Relaxed surfaces of CTa2S2In2 (R-3m)

Miller indices refer to the conventional cell with roughly a = 3.3 Å, c = 40.3 Å. A slab's termination, or an adsorbate's site, needn't be the most stable one. Unless it was free, the lattice is the bulk crystal's, which may come from another functional.

A (0001) slab (1 C, 2 In, 2 S and 2 Ta atoms), relaxed in r2SCAN+rVV10 with the first 2 atoms held:
7
Lattice="3.2924 0 0 -1.6462 2.8513 0 0 0 25.9717" pbc="T T F"
Ta 0 0 11.384
S 0 1.901 13.013
S 0 0 7.449
Ta 0 1.901 9.046
C 1.646 0.95 10.218
In 0 0 15.952
In 1.646 0.95 18.852
